Relaxed surfaces of Al3Cu4Te7 (Cmc21)

Miller indices refer to the conventional cell with roughly a = 4.2 Å, b = 51.5 Å, c = 7.0 Å. A slab's termination, or an adsorbate's site, needn't be the most stable one. Unless it was free, the lattice is the bulk crystal's, which may come from another functional.

A (010) slab (6 Al, 8 Cu and 14 Te atoms), relaxed in RPBE:
28
Lattice="4.2769 0 0 0 7.1477 0 0 0 38.1687" pbc="T T F"
Te 0 4.474 7.007
Cu 0 6.869 7.845
Te 2.138 1.005 8.419
Al 2.138 3.74 8.454
Al 2.138 0.088 10.933
Te 2.138 4.546 10.996
Cu 0 3.623 12.204
Te 0 0.99 12.299
Te 0 4.541 14.687
Cu 0 0.05 14.798
Te 2.138 0.893 16.026
Al 2.138 3.559 16.039
Cu 2.138 -0.001 18.492
Te 2.138 4.529 18.524
Te 0 0.955 19.644
Cu 0 3.573 19.676
Te 0 4.467 22.143
Al 0 7.132 22.13
Cu 2.138 3.624 23.371
Te 2.138 0.967 23.481
Te 2.138 4.564 25.869
Cu 2.138 0.049 25.964
Te 0 0.972 27.173
Al 0 3.662 27.236
Al 0 0.166 29.715
Te 0 4.579 29.75
Cu 2.138 3.295 30.324
Te 2.138 0.9 31.162

A (010) slab with H added as an adsorbate (12 Al, 16 Cu, 1 H and 28 Te atoms), relaxed in RPBE with the first 48 atoms held:
57
Lattice="4.2769 7.1477 0 -4.2769 7.1477 0 0 0 38.1687" pbc="T T F"
Te 0 4.474 5.757
Te 0 11.621 5.757
Cu 0 6.869 6.595
Cu 0 14.017 6.595
Al -2.138 3.74 7.204
Al 2.138 3.74 7.204
Te -2.138 8.153 7.169
Te 2.138 8.153 7.169
Te -2.138 4.546 9.746
Te 2.138 4.546 9.746
Al -2.138 7.236 9.683
Al 2.138 7.236 9.683
Te 0 0.99 11.049
Cu 0 3.623 10.954
Te 0 8.138 11.049
Cu 0 10.77 10.954
Te 0 4.541 13.437
Te 0 11.688 13.437
Cu 0 0.05 13.548
Cu 0 7.198 13.548
Te -2.138 8.041 14.776
Te 2.138 8.041 14.776
Al -2.138 10.706 14.789
Al 2.138 10.706 14.789
Cu -2.138 7.147 17.242
Cu 2.138 7.147 17.242
Te -2.138 4.529 17.274
Te 2.138 4.529 17.274
Te 0 0.955 18.394
Cu 0 3.573 18.426
Te 0 8.103 18.394
Cu 0 10.721 18.426
Te 0 4.467 20.893
Al 0 7.132 20.88
Te 0 11.615 20.893
Al 0 14.28 20.88
Cu -2.138 3.624 22.121
Cu 2.138 3.624 22.121
Te -2.138 8.115 22.231
Te 2.138 8.115 22.231
Te -2.138 4.564 24.619
Te 2.138 4.564 24.619
Cu -2.138 7.196 24.714
Cu 2.138 7.196 24.714
Te 0 0.972 25.923
Te 0 8.12 25.923
Al 0 3.662 25.986
Al 0 10.81 25.986
H -1.642 3.054 26.903
Al 0.082 0.189 28.474
Cu -1.883 3.223 28.485
Te 0.289 4.683 28.49
Al 0.145 7.374 28.486
Te 0.161 11.757 28.487
Cu -1.936 10.456 29.127
Te -2.029 8.051 29.912
Te 2.268 8.199 29.899

A (010) slab with H added as an adsorbate (12 Al, 16 Cu, 1 H and 28 Te atoms), relaxed in RPBE with the first 48 atoms held:
57
Lattice="4.2769 7.1477 0 -4.2769 7.1477 0 0 0 38.1687" pbc="T T F"
Te 0 4.474 5.757
Te 0 11.621 5.757
Cu 0 6.869 6.595
Cu 0 14.017 6.595
Al -2.138 3.74 7.204
Al 2.138 3.74 7.204
Te -2.138 8.153 7.169
Te 2.138 8.153 7.169
Te -2.138 4.546 9.746
Te 2.138 4.546 9.746
Al -2.138 7.236 9.683
Al 2.138 7.236 9.683
Te 0 0.99 11.049
Cu 0 3.623 10.954
Te 0 8.138 11.049
Cu 0 10.77 10.954
Te 0 4.541 13.437
Te 0 11.688 13.437
Cu 0 0.05 13.548
Cu 0 7.198 13.548
Te -2.138 8.041 14.776
Te 2.138 8.041 14.776
Al -2.138 10.706 14.789
Al 2.138 10.706 14.789
Cu -2.138 7.147 17.242
Cu 2.138 7.147 17.242
Te -2.138 4.529 17.274
Te 2.138 4.529 17.274
Te 0 0.955 18.394
Cu 0 3.573 18.426
Te 0 8.103 18.394
Cu 0 10.721 18.426
Te 0 4.467 20.893
Al 0 7.132 20.88
Te 0 11.615 20.893
Al 0 14.28 20.88
Cu -2.138 3.624 22.121
Cu 2.138 3.624 22.121
Te -2.138 8.115 22.231
Te 2.138 8.115 22.231
Te -2.138 4.564 24.619
Te 2.138 4.564 24.619
Cu -2.138 7.196 24.714
Cu 2.138 7.196 24.714
Te 0 0.972 25.923
Te 0 8.12 25.923
Al 0 3.662 25.986
Al 0 10.81 25.986
Al 0.001 0.159 28.475
Te -0.014 4.6 28.491
Al 0.004 7.328 28.469
Te -0.096 11.693 28.51
Cu 2.106 10.481 29.045
Cu 2.072 3.494 29.676
Te -2.12 8.007 29.927
Te 2.143 8.078 29.901
H 1.301 3.626 30.987

A (010) slab with H added as an adsorbate (12 Al, 16 Cu, 1 H and 28 Te atoms), relaxed in RPBE with the first 48 atoms held:
57
Lattice="4.2769 7.1477 0 -4.2769 7.1477 0 0 0 38.1687" pbc="T T F"
Te 0 4.474 5.757
Te 0 11.621 5.757
Cu 0 6.869 6.595
Cu 0 14.017 6.595
Al -2.138 3.74 7.204
Al 2.138 3.74 7.204
Te -2.138 8.153 7.169
Te 2.138 8.153 7.169
Te -2.138 4.546 9.746
Te 2.138 4.546 9.746
Al -2.138 7.236 9.683
Al 2.138 7.236 9.683
Te 0 0.99 11.049
Cu 0 3.623 10.954
Te 0 8.138 11.049
Cu 0 10.77 10.954
Te 0 4.541 13.437
Te 0 11.688 13.437
Cu 0 0.05 13.548
Cu 0 7.198 13.548
Te -2.138 8.041 14.776
Te 2.138 8.041 14.776
Al -2.138 10.706 14.789
Al 2.138 10.706 14.789
Cu -2.138 7.147 17.242
Cu 2.138 7.147 17.242
Te -2.138 4.529 17.274
Te 2.138 4.529 17.274
Te 0 0.955 18.394
Cu 0 3.573 18.426
Te 0 8.103 18.394
Cu 0 10.721 18.426
Te 0 4.467 20.893
Al 0 7.132 20.88
Te 0 11.615 20.893
Al 0 14.28 20.88
Cu -2.138 3.624 22.121
Cu 2.138 3.624 22.121
Te -2.138 8.115 22.231
Te 2.138 8.115 22.231
Te -2.138 4.564 24.619
Te 2.138 4.564 24.619
Cu -2.138 7.196 24.714
Cu 2.138 7.196 24.714
Te 0 0.972 25.923
Te 0 8.12 25.923
Al 0 3.662 25.986
Al 0 10.81 25.986
H -2.138 6.663 27.739
Al -3.76 7.16 28.435
Al -0.517 7.16 28.435
Te -0.059 4.435 28.538
Te 0.059 11.583 28.538
Cu 2.138 10.113 28.973
Cu -2.138 10.433 29.189
Te 2.138 7.704 29.61
Te -2.138 8.182 30.345

A (010) slab with CO added as an adsorbate (12 Al, 1 C, 16 Cu, 1 O and 28 Te atoms), relaxed in RPBE with the first 48 atoms held:
58
Lattice="4.2769 7.1477 0 -4.2769 7.1477 0 0 0 38.1687" pbc="T T F"
Te 0 4.474 5.757
Te 0 11.621 5.757
Cu 0 6.869 6.595
Cu 0 14.017 6.595
Al -2.138 3.74 7.204
Al 2.138 3.74 7.204
Te -2.138 8.153 7.169
Te 2.138 8.153 7.169
Te -2.138 4.546 9.746
Te 2.138 4.546 9.746
Al -2.138 7.236 9.683
Al 2.138 7.236 9.683
Te 0 0.99 11.049
Cu 0 3.623 10.954
Te 0 8.138 11.049
Cu 0 10.77 10.954
Te 0 4.541 13.437
Te 0 11.688 13.437
Cu 0 0.05 13.548
Cu 0 7.198 13.548
Te -2.138 8.041 14.776
Te 2.138 8.041 14.776
Al -2.138 10.706 14.789
Al 2.138 10.706 14.789
Cu -2.138 7.147 17.242
Cu 2.138 7.147 17.242
Te -2.138 4.529 17.274
Te 2.138 4.529 17.274
Te 0 0.955 18.394
Cu 0 3.573 18.426
Te 0 8.103 18.394
Cu 0 10.721 18.426
Te 0 4.467 20.893
Al 0 7.132 20.88
Te 0 11.615 20.893
Al 0 14.28 20.88
Cu -2.138 3.624 22.121
Cu 2.138 3.624 22.121
Te -2.138 8.115 22.231
Te 2.138 8.115 22.231
Te -2.138 4.564 24.619
Te 2.138 4.564 24.619
Cu -2.138 7.196 24.714
Cu 2.138 7.196 24.714
Te 0 0.972 25.923
Te 0 8.12 25.923
Al 0 3.662 25.986
Al 0 10.81 25.986
Al -0.011 0.171 28.469
Te -0.042 4.586 28.494
Al 0.011 7.319 28.469
Te 0.04 11.734 28.494
Cu -2.139 10.503 29.044
Cu -2.139 3.603 29.834
Te -2.138 8.095 29.878
Te 2.138 8.074 29.902
C -2.158 4.193 31.599
O -2.189 4.499 32.706

A (010) slab (12 Al, 16 Cu and 28 Te atoms), relaxed in RPBE with the first 48 atoms held:
56
Lattice="4.2769 7.1477 0 -4.2769 7.1477 0 0 0 38.1687" pbc="T T F"
Te 0 4.474 5.757
Te 0 11.621 5.757
Cu 0 6.869 6.595
Cu 0 14.017 6.595
Al -2.138 3.74 7.204
Al 2.138 3.74 7.204
Te -2.138 8.153 7.169
Te 2.138 8.153 7.169
Te -2.138 4.546 9.746
Te 2.138 4.546 9.746
Al -2.138 7.236 9.683
Al 2.138 7.236 9.683
Te 0 0.99 11.049
Cu 0 3.623 10.954
Te 0 8.138 11.049
Cu 0 10.77 10.954
Te 0 4.541 13.437
Te 0 11.688 13.437
Cu 0 0.05 13.548
Cu 0 7.198 13.548
Te -2.138 8.041 14.776
Te 2.138 8.041 14.776
Al -2.138 10.706 14.789
Al 2.138 10.706 14.789
Cu -2.138 7.147 17.242
Cu 2.138 7.147 17.242
Te -2.138 4.529 17.274
Te 2.138 4.529 17.274
Te 0 0.955 18.394
Cu 0 3.573 18.426
Te 0 8.103 18.394
Cu 0 10.721 18.426
Te 0 4.467 20.893
Al 0 7.132 20.88
Te 0 11.615 20.893
Al 0 14.28 20.88
Cu -2.138 3.624 22.121
Cu 2.138 3.624 22.121
Te -2.138 8.115 22.231
Te 2.138 8.115 22.231
Te -2.138 4.564 24.619
Te 2.138 4.564 24.619
Cu -2.138 7.196 24.714
Cu 2.138 7.196 24.714
Te 0 0.972 25.923
Te 0 8.12 25.923
Al 0 3.662 25.986
Al 0 10.81 25.986
Al 0 0.175 28.468
Te -0.003 4.589 28.499
Al 0 7.323 28.468
Te 0.003 11.736 28.499
Cu -2.139 10.458 29.07
Cu 2.139 10.458 29.097
Te -2.139 8.062 29.91
Te 2.139 8.056 29.915
